Relaxed structures: amorphous SiO2/HfO2 with an oxide layer of 75% Ac and 25% Be

Each slab has the added oxide between SiO2 below and HfO2 above. Learned potentials melted, quenched and relaxed it. DFT then relaxed only its middle, for up to 12 steps.

A slab (Ac6Be2Hf24O107Si24), relaxed in r2SCAN:
163
Lattice="10.5 0 0 0 10.5 0 0 0 29" pbc="T T F"
O 5.676 0.878 5.002
O 5.989 3.707 5.134
O 4.788 8.552 5.218
O 7.83 5.786 5.41
O 5.156 6.067 5.765
Si 5.198 10.013 5.821
Si 5.959 2.256 5.885
Si 6.423 5.077 5.911
O -0.001 6.681 5.857
O 2.629 6.923 5.897
Si 4.192 7.309 6.124
O 2.158 2.069 6.279
O 1.403 4.589 6.274
Si 8.938 6.659 6.265
O 8.448 8.192 6.258
O 8.978 0.225 6.493
O 7.445 2.252 6.508
O 3.774 10.405 6.491
Si 1.363 6.176 6.597
O 10.113 2.678 6.8
O 6.44 9.789 6.843
O 4.737 2.256 6.985
Si 1.163 3.161 6.961
Si 3.377 1.341 7.075
Si 8.837 1.728 7.105
Si 8.029 9.513 7.051
O 6.666 4.734 7.505
O 4.245 7.67 7.722
O 8.926 6.031 7.775
O 1.363 6.406 8.225
O 6.693 7.176 8.346
O 1.645 3.34 8.516
Si 7.486 5.762 8.459
O 2.813 1.052 8.572
O 8.643 1.626 8.713
O 8.263 9.516 8.661
Si 5.213 7.354 8.962
O 0.662 8.578 9.289
O 4.734 5.954 9.635
Si 1 7.059 9.616
Si 8.585 0.305 9.653
Be 2.575 0.872 9.969
O 7.816 5.313 9.956
Si 1.61 3.355 10.125
O 4.78 8.497 10.11
O 10.147 0.211 10.251
O 10.28 6.388 10.379
O 2.701 4.505 10.489
O 2.55 7.185 10.614
Si 0.634 9.53 10.599
O 2.341 9.868 10.582
O 0.184 3.766 10.702
O 7.567 0.322 10.842
Si 3.647 5.722 10.833
O 1.975 1.939 10.888
Si 8.809 6.093 11.029
Si 3.454 8.687 11.042
O 7.895 7.214 11.7
O 0.367 8.555 11.845
O 9.028 4.991 12.201
O 4.317 5.834 12.231
Si 10.322 3.954 12.295
Be 1.902 1.202 12.459
O 3.855 9.091 12.527
O 9.77 2.489 12.745
Ac 7.359 9.5 12.764
O 3.329 1.165 12.896
O 0.89 0.178 12.979
O 1.006 4.535 13.161
Ac 6.54 5.475 13.27
Si 0.404 9.193 13.41
Si 4.005 10.429 13.638
O 5.575 0.197 13.885
O 9.409 8.972 13.983
O 5.963 7.706 14.128
Si 9.086 2.283 14.21
O 1.384 8.289 14.331
O 8.179 0.973 14.445
O 8.141 3.625 14.364
O 3.432 10.161 15.122
O 4.657 5.116 15.2
Ac 1.748 5.721 15.194
O 10.256 2.374 15.356
O 9.903 5.713 15.619
O 7.199 6.063 15.681
Hf 5.378 7.138 15.901
O 3.44 7.479 16.143
Ac 6.351 0.927 16.154
Hf 8.438 4.575 16.171
Hf 2.116 9.083 16.212
O 6.406 3.368 16.304
Ac 9.187 8.069 16.339
O 0.394 10.181 16.273
Si 5.086 4.238 16.505
O 0.907 7.536 16.947
O 3.948 3.181 17.016
Hf 10.198 1.351 17.081
O 6.138 8.488 17.172
O 8.805 2.916 17.376
O 8.572 0.007 17.554
O 1.795 4.975 17.747
O 5.29 5.394 17.656
O 1.453 1.799 18.124
O 8.47 5.341 18.137
O 5.219 0.248 18.202
O 2.352 9.473 18.2
Hf 2.681 3.428 18.49
O 9.234 8.106 19.04
Hf 5.399 8.825 19.021
Ac 1.658 6.98 19.129
O 9.649 1.593 19.331
Hf 8.621 3.359 19.307
O 4.095 7.321 19.297
O 6.888 2.304 19.488
Hf 8.859 10.228 19.519
Hf 2.053 0.345 19.57
Hf 5.27 5.721 19.651
O 6.656 7.285 19.693
O 3.436 1.957 19.787
Hf 8.494 6.401 19.77
Hf 5.315 1.261 19.875
O 3.589 4.614 20.019
O 10.069 4.72 20.124
O 6.872 9.959 20.142
O 7.09 4.753 20.224
O 0.288 9.87 20.172
O 3.808 9.914 20.24
O 1.779 0.655 21.819
O 5.279 0.658 21.819
O 8.772 0.66 21.82
O 1.78 5.905 21.818
O 5.278 5.908 21.817
O 8.771 5.909 21.818
O 1.784 3.379 22.01
O 5.284 3.381 22.015
O 8.783 3.383 22.016
O 1.784 8.629 22.011
O 5.285 8.632 22.016
O 8.782 8.633 22.016
Hf 0.034 4.495 22.302
Hf 3.533 4.496 22.302
Hf 7.032 4.499 22.305
Hf 0.034 9.745 22.303
Hf 3.535 9.746 22.304
Hf 7.032 9.749 22.307
Hf 1.784 1.91 23.402
Hf 5.284 1.911 23.405
Hf 8.783 1.913 23.405
Hf 1.784 7.159 23.401
Hf 5.284 7.159 23.404
Hf 8.783 7.162 23.404
O 0.03 0.616 23.772
O 3.534 0.616 23.775
O 7.029 0.62 23.779
O 0.036 3.057 23.829
O 3.531 3.058 23.829
O 7.035 3.061 23.831
O 0.03 5.866 23.77
O 3.533 5.865 23.774
O 7.029 5.869 23.777
O 0.036 8.307 23.828
O 3.533 8.307 23.829
O 7.035 8.31 23.831

A slab (Ac6Be2Hf24O107Si24), relaxed in r2SCAN:
163
Lattice="10.5 0 0 0 10.5 0 0 0 29" pbc="T T F"
O 1.223 1.496 5.206
O 0.797 4.043 5.199
O 8.543 4.627 5.175
O 10.306 6.548 5.197
O 5.775 4.204 5.436
O 3.434 2.932 5.491
O 0.224 9.252 5.535
Si 10.056 5 5.68
Si 1.808 2.898 5.815
Si 1.114 0.074 5.988
Si 7.151 4.893 5.999
O 6.842 6.506 6.031
O 2.092 7.518 6.027
O 2.669 10.062 6.041
Si 0.482 7.724 6.079
O 4.549 8.046 6.337
Si 4.738 3.371 6.393
Si 3.081 8.616 6.675
Si 5.918 7.465 6.968
O 5.706 2.26 7.164
O 10.038 4.964 7.311
O 0.391 0.531 7.356
O 7.397 4.171 7.446
O 8.363 1.619 7.541
O 1.788 3.089 7.453
O 6.677 8.809 7.45
O 4.088 4.281 7.59
O 0.072 7.45 7.655
Si 7.131 2.637 7.931
Si 9.507 0.617 8.163
O 2.691 8.867 8.24
Si 2.647 4.184 8.325
O 1.87 5.605 8.315
Si 0.286 5.98 8.335
O 5.611 6.534 8.261
O 8.942 9.605 8.268
Si 7.537 9.067 8.796
O 6.859 2.547 9.511
O 9.941 1.261 9.637
O 7.6 7.485 9.566
O 3.134 3.555 9.688
Si 6.245 6.278 9.706
O 9.992 6.018 9.752
Si 3.014 8.809 9.843
O 7.17 5.04 10.009
O 6.909 9.994 9.957
O 4.642 8.914 10.1
Si 9.097 7.138 10.53
O 2.659 7.302 10.475
O 9.795 8.53 10.618
O 2.258 9.926 10.646
Si 7.311 3.558 10.711
O 5.076 6.228 10.812
Si 10.102 2.329 10.879
O 0.946 3.256 10.923
O 8.913 3.393 10.859
Si 5.768 9.556 11.07
Si 2.526 3.464 11.153
Si 3.571 6.433 11.499
O 2.996 4.895 11.812
O 5.193 0.31 11.935
O 3.214 2.199 11.853
O 8.415 6.682 11.913
O 6.532 3.396 12.071
O 6.424 8.478 12.074
O 10.121 1.495 12.262
Ac 0.555 9.672 12.258
Si 3.993 1.093 12.734
O 3.801 7.053 12.943
Si 7.535 7.617 12.993
O 2.952 0.077 13.495
O 8.483 8.766 13.602
Be 10.048 1.711 13.818
Ac 5.291 4.645 13.755
O 4.632 1.891 14.01
O 6.816 6.559 13.951
O 0.94 8.116 14.204
O 0.973 5.329 14.264
O 9.938 0.353 14.501
O 9.928 3.11 14.483
Be 0.325 6.697 14.478
O 2.051 2.793 14.654
Si 0.838 3.849 14.906
Ac 6.887 1.211 14.98
Ac 3.331 8.138 15.043
O 9.531 6.971 15.277
Hf 2.966 1.153 15.403
Hf 9.637 9.016 15.352
O 6.702 3.523 15.458
O 4.286 5.873 15.597
O 4.666 0.006 15.886
O 1.841 10.111 16.035
Ac 8.532 5.026 16.197
O 7.936 9.785 16.229
O 0.731 4.105 16.524
O 2.821 1.605 17.41
O 10.175 8.992 17.407
O 6.622 1.233 17.488
Hf 4.621 6.009 17.476
O 4.856 8.078 17.499
O 2.617 6.79 17.583
O 10.01 1.041 17.799
O 10.169 6.189 17.843
O 6.588 5.878 17.866
Hf 4.915 10.398 17.906
Hf 1.357 5.229 18.029
Hf 1.22 10.345 17.978
Hf 8.218 10.402 18.128
O 8.779 3.653 18.347
O 3.721 4.255 18.367
O 3.188 9.755 18.619
O 6.335 9.563 18.913
Ac 6.549 3.189 19.001
Hf 10.013 2.447 19.244
Hf 2.928 2.533 19.2
Hf 10.042 7.63 19.203
O 1.182 3.696 19.297
Hf 6.674 7.564 19.256
Hf 2.937 7.892 19.306
O 8.449 8.811 19.306
O 1.125 8.909 19.444
O 4.665 1.438 19.549
O 1.334 1.2 19.678
O 8.302 1.323 19.745
O 8.278 6.438 19.825
O 1.38 6.452 19.79
O 4.737 6.704 19.751
O 3.027 2.456 21.382
O 6.532 2.457 21.382
O 10.02 2.46 21.387
O 3.036 7.711 21.388
O 6.531 7.71 21.391
O 10.03 7.712 21.396
O 3.03 5.183 21.573
O 6.53 5.182 21.582
O 10.027 5.186 21.585
O 3.026 10.431 21.581
O 6.53 10.429 21.584
O 10.025 10.432 21.588
Hf 1.276 1.049 21.871
Hf 4.779 1.045 21.865
Hf 8.276 1.049 21.871
Hf 1.281 6.302 21.872
Hf 4.78 6.301 21.87
Hf 8.278 6.301 21.878
Hf 3.028 3.714 22.964
Hf 6.527 3.709 22.968
Hf 10.026 3.713 22.972
Hf 3.029 8.963 22.974
Hf 6.528 8.962 22.978
Hf 10.027 8.965 22.981
O 1.276 2.421 23.338
O 4.779 2.417 23.334
O 8.274 2.418 23.345
O 1.286 7.67 23.346
O 4.779 7.667 23.347
O 1.281 4.862 23.394
O 4.775 4.859 23.395
O 8.276 4.861 23.402
O 8.277 7.669 23.353
O 1.277 10.113 23.402
O 4.778 10.111 23.398
O 8.276 10.113 23.406

A slab (Ac6Be2Hf24O107Si24), relaxed in r2SCAN:
163
Lattice="10.5 0 0 0 10.5 0 0 0 29" pbc="T T F"
O 5.078 5.465 5.138
O 4.267 8.167 5.085
O 4.216 2.88 5.213
O 3.462 0.288 5.327
O 9.48 2.924 5.525
O 1.594 2.156 5.607
O 6.843 3.628 5.577
O 1.657 8.867 5.724
Si 5.261 3.991 5.838
Si 5.203 6.975 5.764
Si 3.259 9.254 5.835
Si 3.172 1.799 5.884
O 6.788 7.422 5.866
O 10.28 0.239 5.96
O 8.656 5.58 6.047
O 9.494 8.159 6.096
Si 0.085 1.847 6.156
Si 8.335 3.964 6.152
Si 0.212 9.227 6.447
Si 8.275 7.118 6.528
O 4.516 6.729 7.204
O 3.715 9.208 7.405
O 3.427 1.845 7.495
O 4.916 3.97 7.45
O 8.313 3.641 7.732
O 0.013 2.103 7.758
O 8.092 7.309 8.148
O 0.502 9.185 8.066
Si 3.869 7.798 8.203
Si 4.4 2.756 8.423
Si 9.313 2.744 8.626
O 2.362 7.375 8.631
O 5.733 1.923 8.819
O 8.304 1.527 9.152
Si 1.113 8.262 9.219
O 4.935 8.015 9.473
O 6.538 10.041 9.477
O 3.569 3.46 9.61
Si 8.7 7.047 9.607
Si 6.831 1.114 9.662
O 10.304 7.332 9.678
O 9.978 3.269 10.017
O 5.593 5.069 10.235
O 8.272 5.59 10.189
O 1.791 9.298 10.245
Si 6.137 8.738 10.34
O 7.722 8.018 10.508
Si 4.213 4.383 10.773
O 0.791 1.205 11.086
Si 6.98 5.197 11.118
O 6.501 1.402 11.216
Si 0.164 2.685 11.39
O 3.169 5.474 11.38
Si 1.278 10.186 11.534
O 7.247 3.776 11.832
O 4.668 3.355 11.943
O 1.189 3.882 11.867
O 6.011 8.74 11.949
O 10.471 9.186 11.87
Si 6.139 2.635 12.187
O 0.769 6.546 12.162
Be 7.357 7.724 12.167
Si 1.825 5.299 12.345
O 6.693 6.291 12.252
O 9.653 2.486 12.662
Si 10.382 7.807 12.7
O 2.38 10.267 12.658
O 8.827 7.434 13.047
O 6.005 2.122 13.668
O 2.381 5.374 13.868
O 9.849 0.231 14.014
Si 10.065 1.859 14.123
Ac 4.984 6.497 14.162
O 0.495 8.216 14.173
Ac 4.035 0.186 14.38
O 1.113 2.145 14.445
O 3.765 8.309 14.937
O 7.12 5.23 15.038
O 6.857 7.929 14.957
Si 10.436 9.58 14.953
Hf 8.383 6.661 15.232
O 9.128 2.355 15.364
O 6.286 0.328 15.614
Ac 6.681 2.89 15.784
Ac 1.992 3.804 15.768
O 9.236 8.943 15.838
O 1.249 9.991 15.781
O 4.061 2.388 15.989
O 10.12 5.739 15.97
Ac 1.968 7.44 16.164
Hf 7.247 9.383 16.349
O 3.881 5.55 16.381
O 3.715 10.409 16.969
Be 2.086 10.369 17.066
O 8.151 6.89 17.432
O 6.092 8.371 17.655
O 1.785 1.249 17.814
Ac 9.664 1.8 17.835
O 8.184 3.849 17.837
O 7.959 0.101 17.885
Hf 3.955 1.834 17.923
Hf 9.581 5.511 17.942
O 2.948 3.687 18.097
O 1.889 9.184 18.112
O 0.375 3.927 18.211
O 5.484 3.364 18.348
Hf 4.186 5.299 18.371
O 0.63 6.645 18.419
O 3.505 7.261 18.36
Hf 4.399 9.128 18.484
O 5.269 0.587 18.863
O 5.911 5.718 19.367
Hf 7.157 7.409 19.377
Hf 7.089 3.911 19.506
Hf 7.037 0.06 19.678
Hf 1.706 3.452 19.688
Hf 1.774 7.622 19.661
Hf 1.55 0.153 19.751
O 7.91 2.017 19.943
O 8.467 5.559 19.905
O 0.417 1.853 19.978
O 3.091 1.939 20.03
O 2.854 5.383 20.028
O 5.791 8.839 19.994
O 8.305 8.947 20.055
O 0.521 9.063 20.217
O 3.189 9.225 20.168
O 1.95 0.261 21.736
O 7.2 0.258 21.737
O 1.95 3.759 21.738
O 7.197 3.76 21.738
O 1.95 7.26 21.736
O 7.2 7.256 21.736
O 4.477 0.26 21.937
O 9.73 0.257 21.936
O 4.478 3.763 21.936
O 9.727 3.754 21.937
O 4.479 7.26 21.935
O 9.728 7.257 21.934
Hf 3.367 2.011 22.221
Hf 8.617 2.006 22.222
Hf 3.366 5.512 22.221
Hf 8.617 5.506 22.221
Hf 3.367 9.009 22.221
Hf 8.618 9.008 22.221
Hf 0.706 0.255 23.324
Hf 5.952 0.258 23.324
Hf 0.703 3.754 23.324
Hf 5.952 3.76 23.325
Hf 0.702 7.256 23.323
Hf 5.955 7.258 23.323
O 2.001 2.007 23.694
O 4.807 2.012 23.749
O 7.248 2.007 23.693
O 10.06 2.005 23.749
O 2.001 5.51 23.695
O 4.81 5.512 23.748
O 7.251 5.511 23.696
O 10.06 5.506 23.746
O 2.001 9.008 23.694
O 4.809 9.008 23.748
O 7.25 9.011 23.693
O 10.06 9.006 23.748

A slab (Ac6Be2Hf24O107Si24), relaxed in r2SCAN:
163
Lattice="10.5 0 0 0 10.5 0 0 0 29" pbc="T T F"
O 6.141 0.869 5.039
O 5.346 5.989 5.217
O 4.824 8.987 5.16
O 8.602 1.873 5.326
O 6.362 3.542 5.266
O 3.577 0.885 5.659
Si 7.016 2.098 5.666
Si 4.957 0.007 5.767
O 0.947 1.643 5.8
O 10.083 3.88 5.789
O 9.335 6.486 5.85
Si 5.143 7.518 5.827
O 1.465 5.712 5.893
Si 9.977 2.309 6.135
Si 5.979 4.816 6.195
Si 10.425 5.354 6.345
O 6.708 7.78 6.307
Si 2.174 0.802 6.48
O 1.809 9.721 6.452
Si 7.979 6.825 6.725
O 3.753 7.246 6.69
O 7.331 5.355 6.915
Si 2.366 6.455 7.044
O 6.782 2.084 7.278
O 5.356 10.391 7.365
O 5.014 4.557 7.476
O 1.222 7.476 7.589
O 9.706 1.882 7.681
Si 1.21 9.049 7.799
O 10.347 5.186 7.961
O 8.545 7.534 8.045
Si 6.513 0.741 8.136
O 2.41 1.189 8.076
O 10.334 9.829 8.074
O 2.702 5.34 8.171
O 7.905 10.429 8.154
Si 9.359 0.531 8.515
Si 4.13 4.897 8.792
O 3.654 3.373 9.326
O 1.823 9.175 9.34
Si 2.747 2.038 9.424
O 6.026 1.196 9.565
Si 10.174 4.982 9.565
Si 8.715 7.541 9.657
O 4.853 5.666 9.993
O 9.518 0.95 10.058
O 9.652 3.545 10.069
O 9.041 6.018 10.119
O 1.389 2.273 10.276
O 1.092 5.307 10.267
O 7.308 7.925 10.334
O 9.878 8.488 10.277
O 3.53 0.997 10.409
O 5.132 9.425 10.631
Si 5.069 0.551 10.68
Si 0.945 8.889 10.706
Si 10.293 2.217 10.763
Si 6.248 8.53 11.405
O 1.521 7.59 11.466
Si 1.583 6.005 11.643
Si 4.713 5.747 11.65
O 0.919 10.04 11.812
O 3.137 5.688 11.945
O 5.519 1.178 12.048
O 5.507 7.169 12.03
O 10.29 2.058 12.338
O 5.438 4.634 12.526
O 7.023 9.4 12.508
O 0.63 5.436 12.804
Ac 2.254 1.424 12.909
Ac 7.679 6.107 13.517
Ac 9.46 9.934 13.548
Be 5.806 3.543 13.634
Hf 5.895 0.515 13.864
O 7.277 3.822 14.017
O 3.878 10.313 13.99
O 2.011 3.613 14.19
O 9.206 7.718 14.22
O 5.074 2.342 14.337
Si 0.929 4.797 14.308
O 7.816 1.097 14.395
Be 4.293 9.021 14.714
O 9.928 4.361 14.845
O 5.933 9.214 14.866
O 1.146 1.066 15.023
Hf 8.573 2.843 15.213
O 1.493 6.042 15.203
O 3.936 7.706 15.431
O 6.9 6.43 15.738
O 10.296 9.686 16.07
Ac 3.327 2.518 16.196
O 4.615 4.707 16.203
Si 0.356 0.673 16.399
Hf 3.14 6.143 16.432
O 9.591 1.693 16.638
Ac 9.8 7.363 16.563
Hf 5.962 8.215 16.573
O 7.581 3.477 16.771
O 2.216 4.419 17.261
Hf 6.419 5.055 17.266
O 4.8 9.648 17.297
O 7.677 8.545 17.524
O 1.394 0.944 17.651
O 4.954 6.692 17.755
O 1.681 6.866 17.907
O 4.476 1.637 18.112
O 8.062 6.057 18.167
O 6.038 3.898 18.962
Ac 8.351 2.314 19.058
O 0.175 3.321 19.109
Hf 1.531 4.809 19.086
Hf 4.665 10.243 19.125
O 9.905 8.355 19.151
Hf 7.899 7.643 19.379
Hf 1.317 1.702 19.571
O 3.241 8.696 19.556
O 6.043 8.747 19.579
Hf 4.715 2.694 19.744
O 2.783 3.35 19.716
Hf 4.672 7.194 19.711
Hf 1.223 7.777 19.672
O 6.187 1.064 20.01
O 0.131 6.034 20.003
O 10.112 0.862 20.105
O 2.954 6.08 20.114
O 3.129 0.822 20.154
O 6.465 6.308 20.184
O 1.281 2.136 21.759
O 4.775 2.139 21.757
O 8.283 2.136 21.755
O 1.28 7.386 21.753
O 4.775 7.388 21.753
O 8.283 7.386 21.751
O 1.286 4.858 21.949
O 4.782 4.862 21.948
O 8.285 4.86 21.943
O 1.284 10.11 21.948
O 4.783 10.113 21.947
O 8.284 10.111 21.949
Hf 3.033 0.73 22.241
Hf 6.534 0.728 22.239
Hf 10.035 0.728 22.241
Hf 3.033 5.979 22.24
Hf 6.535 5.978 22.235
Hf 10.035 5.977 22.236
Hf 1.284 3.393 23.342
Hf 4.783 3.396 23.34
Hf 8.285 3.394 23.336
Hf 1.283 8.641 23.338
Hf 4.782 8.645 23.338
Hf 8.284 8.64 23.336
O 3.032 2.103 23.713
O 6.532 2.103 23.707
O 10.034 2.1 23.711
O 10.033 7.349 23.706
O 3.031 7.352 23.709
O 6.533 7.352 23.703
O 3.036 4.545 23.77
O 6.536 4.544 23.763
O 10.032 4.543 23.765
O 3.034 9.794 23.767
O 6.533 9.792 23.766
O 10.034 9.791 23.768

A slab (Ac6Be2Hf24O107Si24), relaxed in r2SCAN:
163
Lattice="10.5 0 0 0 10.5 0 0 0 29" pbc="T T F"
O 1.266 4.502 5.085
O 0.423 7.21 5.194
O 9.204 5.132 5.262
O 2.024 1.841 5.411
O 6.231 4.824 5.45
O 7.524 7.031 5.519
O 1.295 9.807 5.479
Si 0.225 5.643 5.65
O 9.134 9.117 5.633
O 6.347 9.361 5.6
O 3.734 3.728 5.794
Si 2.143 3.384 5.914
Si 7.704 5.474 5.857
Si 0.193 8.676 5.919
O 3.873 10.435 6.002
Si 2.305 0.413 6.144
Si 7.675 8.526 6.08
Si 4.957 4.532 6.479
Si 5.14 9.681 6.676
O 4.251 5.845 7.117
O 0.579 5.734 7.244
O 7.866 5.01 7.405
O 4.654 8.32 7.415
O 1.551 3.405 7.456
O 0.396 8.59 7.51
O 2.048 0.667 7.728
O 5.615 3.677 7.696
O 7.579 8.41 7.706
O 5.914 10.472 7.877
O 7.849 2.363 8.145
Si 7.139 3.821 8.225
Si 4.088 7.032 8.205
Si 1.022 4.642 8.368
O 10.276 1.287 8.531
O 2.556 7.418 8.555
Si 7.001 9.549 8.7
Si 1.189 8.236 8.858
O 8.293 10.438 8.876
Si 1.182 0.762 9.072
Si 8.796 1.423 9.104
O 5.183 6.668 9.331
O 10.42 3.974 9.394
O 2.098 4.742 9.569
O 1.35 9.717 9.613
O 6.85 4.403 9.702
O 0.326 7.326 9.84
O 1.762 1.991 9.979
Ac 4.368 2.008 10.004
O 6.476 9.271 10.202
Si 5.721 5.457 10.258
Si 1.155 3.574 10.597
O 4.428 4.581 10.6
O 8.689 1.714 10.673
O 3.83 0.406 11.34
O 8.954 6.389 11.338
Si 10.448 7.084 11.421
O 6.327 6.029 11.598
O 0.021 3.147 11.76
O 2.361 3.662 11.764
Si 6.213 9.192 11.848
Be 3.512 9.497 11.803
Si 9.677 1.813 11.999
O 4.737 8.591 11.98
O 0.206 0.555 12.146
Si 3.842 4.163 12.098
O 10.146 8.536 12.151
O 4.715 2.839 12.319
O 1.044 6.343 12.268
Si 7.663 6.588 12.282
O 7.36 8.204 12.497
O 2.18 9.271 12.564
O 6.529 0.094 12.704
Si 0.631 9.649 12.864
O 4.085 5.314 13.157
O 8.671 1.745 13.254
O 7.776 5.992 13.749
Si 7.372 0.981 13.907
Ac 2.651 7.078 13.99
Ac 4.039 0.973 14.072
O 6.382 2.129 14.416
O 0.401 9.433 14.482
O 4.191 8.954 14.598
Ac 5.908 4.503 14.729
O 1.562 1.722 14.798
Ac 8.754 8.03 14.964
O 3.87 3.304 15.107
O 7.85 10.482 15.108
O 1.344 5.375 15.466
Hf 2.031 3.405 15.699
O 4.218 6.599 15.955
O 5.326 0.207 16.132
O 9.075 5.79 16.347
O 6.791 7.436 16.335
Hf 4.967 8.566 16.323
Ac 0.59 0.403 16.611
O 0.197 3.458 17.096
O 9.103 9.263 17.069
O 3.096 9.465 17.15
Hf 7.45 0.2 17.305
O 2.65 1.738 17.267
O 5.889 4.876 17.381
Hf 0.483 5.518 17.367
O 2.592 4.35 17.498
O 8.948 1.557 17.574
Hf 7.673 6.098 17.735
Hf 3.898 5.889 17.781
Hf 4.379 0.668 17.91
O 6.267 1.792 17.957
O 2.03 6.849 17.969
O 5.894 9.485 18.081
O 9.692 6.712 18.476
O 4.516 7.536 18.735
Hf 9.696 2.93 18.845
Hf 5.856 3.464 18.938
Hf 2.581 8.594 18.9
Hf 2.323 2.982 18.98
Hf 9.248 8.591 18.973
O 7.81 4.319 19.128
O 7.347 7.518 19.087
O 0.703 9.399 19.095
O 0.725 1.792 19.243
O 4.191 2.234 19.246
O 0.659 4.51 19.323
Be 5.958 8.342 19.257
O 7.966 10.168 19.311
O 4.27 4.731 19.437
O 3.882 10.067 19.497
O 2.453 3.461 21.022
O 5.957 3.452 21.025
O 9.453 3.456 21.022
O 2.448 8.707 21.021
O 5.955 8.703 21.027
O 9.445 8.706 21.025
O 2.454 0.731 21.223
O 5.954 0.728 21.23
O 9.452 0.731 21.226
O 2.452 5.983 21.207
O 5.951 5.977 21.215
O 9.449 5.98 21.212
Hf 0.7 4.866 21.5
Hf 4.199 4.864 21.505
Hf 7.701 4.862 21.505
Hf 0.701 10.117 21.511
Hf 4.202 10.117 21.517
Hf 7.702 10.114 21.518
Hf 2.454 2.203 22.608
Hf 5.955 2.199 22.612
Hf 9.455 2.202 22.61
Hf 2.45 7.447 22.601
Hf 5.952 7.444 22.605
Hf 9.45 7.445 22.604
O 7.705 1.048 23.046
O 0.705 1.051 23.038
O 4.203 1.05 23.044
O 0.703 3.491 22.973
O 4.201 3.49 22.977
O 7.705 3.489 22.98
O 0.701 6.295 23.027
O 4.198 6.295 23.031
O 7.7 6.293 23.032
O 0.696 8.736 22.976
O 4.196 8.735 22.979
O 7.699 8.733 22.985

A slab (Ac6Be2Hf24O107Si24), relaxed in r2SCAN:
163
Lattice="10.5 0 0 0 10.5 0 0 0 30" pbc="T T F"
O 4.432 2.27 5.471
O 1.666 3.479 5.587
O 6.175 0.134 5.756
O 9.395 3.806 5.815
O 7.003 2.709 5.888
O 8.606 9.774 6.139
Si 5.783 1.675 6.198
Si 3.135 2.977 6.204
O 7.207 5.324 6.431
O 6.801 7.912 6.412
Si 0.353 3.848 6.539
Si 7.929 3.869 6.541
O 0.163 8.031 6.462
Si 7.053 9.508 6.582
O 0.58 0.2 6.696
O 3.737 4.37 6.769
O 2.503 6.864 6.915
Si 10.016 9.482 6.879
O 2.725 1.775 7.209
O 0.433 5.36 7.155
Si 6.63 6.561 7.317
Si 0.928 6.899 7.368
Si 3.577 5.791 7.514
O 5.041 6.431 7.606
Si 1.262 1.297 7.699
O 0.365 2.667 7.685
O 5.627 1.62 7.832
O 8.175 3.65 8.128
O 6.676 9.743 8.155
O 9.646 9.429 8.447
O 7.392 6.573 8.762
Si 6.426 0.661 8.89
O 2.892 5.455 8.946
O 0.65 7.372 8.924
O 1.536 0.612 9.127
O 7.923 1.244 9.152
Si 7.858 2.838 9.476
Si 10.228 8.515 9.647
O 3.938 2.986 9.715
O 5.434 0.707 10.139
Si 3.211 4.387 10.124
O 6.445 3.092 10.285
Si 7.65 6.962 10.367
O 9.025 7.811 10.416
O 8.983 3.283 10.499
Si 5.076 2.248 10.61
Si 1.311 0.39 10.711
O 1.769 3.987 10.677
O 0.508 9.448 10.755
O 4.203 5.03 11.208
O 6.51 7.751 11.169
O 8.055 5.643 11.335
O 0.616 1.718 11.371
O 2.693 0.082 11.507
Be 5.226 8.496 11.695
Si 8.798 4.248 11.77
O 3.947 7.635 11.77
Si 1.01 3.255 11.871
O 4.535 1.952 12.116
O 10.337 4.319 12.27
Si 4.019 6.136 12.392
O 5.018 9.802 12.509
Si 3.934 0.473 12.566
O 7.969 3.592 12.997
O 2.55 5.98 13.097
O 1.889 2.983 13.214
Ac 2.018 8.392 13.396
O 5.161 5.937 13.495
O 9.292 8.224 13.689
O 0.434 10.383 13.7
O 3.15 0.512 14.005
Ac 7.334 6.768 14.119
Hf 1.189 1.583 14.454
Si 8.528 3.331 14.547
O 10.005 2.623 14.599
Si 9.879 9.424 14.588
Ac 2.913 4.706 15.135
O 8.591 4.857 15.113
O 8.905 10.455 15.306
O 7.472 2.433 15.372
O 3.083 8.182 15.488
O 0.469 8.742 15.579
O 6.563 9.563 16.003
O 2.16 2.105 16.108
O 1.204 5.934 16.243
O 4.754 5.308 16.427
O 7.564 7.121 16.543
Ac 4.152 10.147 16.466
Hf 7.671 0.863 16.587
Hf 1.652 7.83 16.984
Si 6.918 8.459 17.166
Ac 9.494 5.532 17.31
Be 2.259 2.502 17.589
O 5.914 1.202 17.721
O 9.054 1.379 17.826
O 5.465 8.341 17.919
O 2.495 9.403 17.974
O 2.797 3.874 18.098
O 10.445 7.754 18.115
Hf 4.343 5.265 18.252
O 7.891 9.166 18.276
O 2.812 6.663 18.46
O 1.946 1.73 18.853
O 9.381 3.691 19.141
O 5.522 3.711 19.183
O 5.689 6.354 19.512
O 8.883 6.364 19.608
Hf 9.31 8.432 19.642
Hf 5.655 1.645 19.655
Hf 9.356 1.653 19.726
O 4.86 10.293 19.879
O 10.118 10.271 19.935
Hf 5.639 8.424 19.965
Hf 2.244 3.33 20.129
Ac 2.167 10.22 20.235
O 0.97 5.011 20.329
O 7.473 1.669 20.42
Hf 2.229 6.577 20.384
O 3.586 4.983 20.532
Hf 9.386 4.889 20.705
O 3.916 2.33 20.832
Hf 5.736 4.898 20.819
O 0.661 7.848 20.836
O 7.442 8.247 20.837
O 0.5 2.461 20.905
O 3.847 7.894 20.878
O 7.528 4.323 21.185
O 2.238 1.092 22.519
O 5.74 1.096 22.519
O 9.246 1.092 22.52
O 2.237 6.342 22.52
O 5.736 6.345 22.518
O 9.246 6.343 22.52
O 2.238 3.62 22.715
O 5.735 3.623 22.712
O 9.236 3.62 22.717
O 2.235 8.87 22.719
O 5.734 8.872 22.716
O 9.232 8.869 22.718
Hf 0.487 2.507 23.003
Hf 3.986 2.509 23.003
Hf 7.484 2.51 23.004
Hf 0.484 7.757 23.006
Hf 3.984 7.76 23.005
Hf 7.483 7.759 23.006
Hf 2.238 5.094 24.104
Hf 5.735 5.095 24.103
Hf 9.239 5.094 24.104
Hf 2.236 10.345 24.105
Hf 5.735 10.345 24.104
Hf 9.236 10.343 24.105
O 0.487 1.137 24.477
O 3.985 1.139 24.476
O 7.487 1.139 24.474
O 0.487 3.948 24.527
O 3.987 3.948 24.529
O 7.484 3.949 24.529
O 0.488 6.388 24.479
O 3.985 6.39 24.477
O 7.486 6.388 24.475
O 0.483 9.197 24.529
O 3.986 9.199 24.53
O 7.481 9.198 24.532
